Relaxed structures from a DFT study of these cases:
- bulk polar (Pca21) ZrO2; stress-free
- bulk fcc Cu; stress-free
- a shorted capacitor of polar (Pca21) ZrO2 (001) between Cu(111) electrodes; 8 cation planes thick, fcc Cu strained to fit the film, abrupt single-domain model

They can include metastable forms, forms that only their symmetry keeps from distorting, and reference structures, such as a clean host or a free molecule. Many lattices were held, and may come from another functional. Learned potentials proposed many of the starting structures, and made any amorphous part.

A periodic stack of film and electrode (75 Cu, 96 O and 48 Zr atoms), relaxed in r2SCAN+rVV10 with its third lattice vector free:
219
Lattice="5.2694 5.0591 0 -5.2694 10.1181 0 0.1263 -0.6242 31.3202" pbc="T T T"
Zr 5.068 4.915 0.037
Zr -2.804 7.805 0.008
Zr 2.442 2.696 0.052
Zr -0.149 4.951 0.05
O 0.707 11.756 0.541
O 3.314 6.008 0.567
O -1.925 11.059 0.628
O 0.688 1.602 0.665
O -1.896 6.089 0.694
O 0.744 6.691 0.69
O 1.399 9.128 1.249
O -1.246 3.615 1.266
O 1.376 4.02 1.298
O -1.242 8.694 1.258
O -3.896 9.066 1.286
O -1.271 13.734 1.296
Zr -2.459 5.038 2.543
Zr 0.174 7.684 2.528
Zr -2.469 10.082 2.534
Zr 0.159 12.75 2.547
Zr 0.162 2.623 2.558
Zr 2.785 5.024 2.552
O -0.679 5.985 3.216
O 4.574 5.966 3.185
O -3.334 6.734 3.193
O 1.956 6.74 3.207
O -0.686 11.033 3.185
O -3.319 11.795 3.195
O -1.396 3.626 3.793
O 1.239 4.033 3.804
O -1.409 8.684 3.784
O -4.043 9.087 3.795
O 1.233 9.088 3.783
O -1.402 13.737 3.8
Zr 2.47 2.655 5.095
Zr -0.164 4.999 5.097
Zr 5.101 4.992 5.091
Zr -2.802 7.718 5.085
Zr 2.469 7.719 5.088
Zr -0.165 10.052 5.08
O 0.674 1.677 5.714
O -1.958 5.978 5.722
O 3.312 5.977 5.722
O 0.683 6.735 5.732
O -1.955 11.033 5.72
O 0.676 11.793 5.719
O -1.241 3.619 6.338
O 1.395 4.03 6.343
O -1.239 8.677 6.333
O -3.875 9.091 6.337
O 1.393 9.095 6.335
O -1.24 13.737 6.342
Zr 0.166 2.648 7.624
Zr -2.468 5.004 7.623
Zr 2.802 5.004 7.625
Zr 0.168 7.71 7.625
Zr -2.464 10.058 7.624
Zr 0.169 12.763 7.623
O -0.672 5.968 8.248
O 4.597 5.966 8.25
O -3.307 11.799 8.245
O -3.308 6.742 8.251
O 1.961 6.742 8.255
O -0.674 11.026 8.253
O -1.391 3.617 8.875
O 3.879 3.615 8.878
O 1.244 4.033 8.876
O -1.391 8.673 8.878
O -4.025 9.092 8.876
O 1.243 9.096 8.879
Zr 2.469 2.644 10.152
Zr -0.169 5.004 10.153
Zr 5.103 4.991 10.157
Zr -2.806 7.711 10.164
Zr 2.465 7.715 10.157
Zr -0.17 10.059 10.164
O 0.657 1.695 10.754
O -1.973 5.951 10.754
O 3.298 5.954 10.763
O 0.665 6.757 10.763
O -1.981 11.006 10.754
O 0.656 11.819 10.757
O -1.251 3.613 11.414
O 4.022 3.604 11.421
O 1.385 4.038 11.413
O -1.251 8.664 11.42
O -3.888 9.104 11.421
O 1.389 9.101 11.423
Zr 0.177 2.642 12.663
Zr -2.446 5.014 12.685
Zr 2.805 5.004 12.662
Zr 0.176 7.707 12.684
Zr -2.455 10.061 12.69
Zr 0.184 12.751 12.693
O 1.999 1.744 13.217
O -0.602 5.9 13.211
O 4.639 5.914 13.233
O -3.233 6.816 13.178
O 2.019 6.796 13.229
O -0.621 10.953 13.187
O -1.345 3.573 13.961
O 3.887 3.602 13.96
O 1.268 4.05 13.969
O -1.352 8.644 13.972
O -3.984 9.124 13.961
O 1.271 9.128 13.967
Zr 2.435 2.649 15.178
Zr -0.189 4.98 15.192
Zr 5.083 4.982 15.153
Zr -2.826 7.684 15.184
Zr 2.451 7.728 15.16
Zr -0.199 10.084 15.191
O 0.508 12.001 15.407
O -2.098 5.782 15.471
O -2.12 10.889 15.484
O 0.554 1.771 15.618
O 3.215 5.887 15.637
O 0.577 6.835 15.559
O 3.952 3.588 16.539
O 1.311 4.073 16.534
O -1.338 8.604 16.501
O 1.316 9.1 16.531
O -1.347 3.522 16.563
O -3.991 9.206 16.552
Zr -2.486 5.103 17.541
O -3.159 6.962 17.511
Zr 0.132 7.58 17.54
Zr -2.431 10.161 17.532
O -0.489 10.801 17.499
Zr 0.186 12.655 17.515
Zr 0.187 2.547 17.595
Zr 2.792 5.11 17.579
O -0.545 5.708 17.698
O 2.134 1.878 17.79
O 2.006 6.911 17.934
O 4.647 5.837 18.009
Cu -0.251 5.17 19.832
Cu -2.404 12.23 19.915
Cu 1.585 6.834 20.017
Cu 4.067 6.148 20.099
Cu -3.436 8.158 20.086
Cu 3.298 8.563 20.128
Cu 0.792 9.169 20.12
Cu -0.599 13.847 20.126
Cu 2.221 4.445 20.21
Cu -0.972 7.522 20.199
Cu -1.673 9.807 20.209
Cu -4.073 10.492 20.195
Cu 0.06 11.518 20.209
Cu 0.434 2.874 20.295
Cu -2.749 5.803 20.287
Cu 0.152 6.535 22.119
Cu 1.528 1.819 22.209
Cu 3.275 3.497 22.209
Cu -1.591 4.866 22.232
Cu 5.03 5.188 22.212
Cu 2.582 5.896 22.154
Cu 1.884 8.245 22.184
Cu -1.338 11.27 22.201
Cu -0.948 2.493 22.252
Cu 0.818 4.217 22.281
Cu -2.346 7.217 22.276
Cu -0.598 8.912 22.269
Cu -3.059 9.562 22.273
Cu 1.129 10.588 22.275
Cu 0.472 12.942 22.253
Cu 0.129 1.539 24.3
Cu 1.872 3.224 24.288
Cu -0.586 3.907 24.341
Cu 3.612 4.931 24.257
Cu 1.166 5.607 24.306
Cu -1.256 6.269 24.324
Cu -3.747 6.932 24.345
Cu 2.911 7.286 24.273
Cu 0.471 7.955 24.25
Cu -1.992 8.632 24.339
Cu -4.456 9.309 24.312
Cu 2.238 9.657 24.287
Cu -0.264 10.334 24.332
Cu -2.699 10.988 24.331
Cu -0.95 12.671 24.281
Cu 4.691 3.97 26.327
Cu 2.229 4.632 26.345
Cu 3.984 6.351 26.315
Cu 1.502 7.024 26.345
Cu 0.814 9.387 26.326
Cu 1.206 0.597 26.423
Cu 2.927 2.302 26.4
Cu 0.472 2.963 26.384
Cu -1.995 3.642 26.375
Cu -2.657 5.983 26.418
Cu -0.901 7.697 26.383
Cu -3.369 8.357 26.383
Cu 0.096 11.745 26.4
Cu -0.224 5.335 26.497
Cu -1.661 10.07 26.457
Cu 2.595 6.05 28.332
Cu 1.836 8.456 28.341
Cu -0.25 0.359 28.352
Cu -0.96 2.638 28.413
Cu 3.318 3.761 28.419
Cu -2.268 7.333 28.4
Cu -0.616 9.163 28.416
Cu 1.182 10.793 28.428
Cu 0.524 13.135 28.376
Cu 1.504 2.012 28.465
Cu 0.87 4.381 28.474
Cu -1.63 5.007 28.623
Cu 0.183 6.695 28.649
Cu -3.07 9.82 28.637
Cu -1.273 11.492 28.577
O -1.408 8.192 30.023
O 1.212 3.205 30.095
O -1.5 3.473 30.108
O 1.128 8.045 30.101
O -3.954 8.609 30.083
O -1.335 13.023 30.079
Zr 2.609 7.189 31.314
Zr -0.039 9.347 31.308
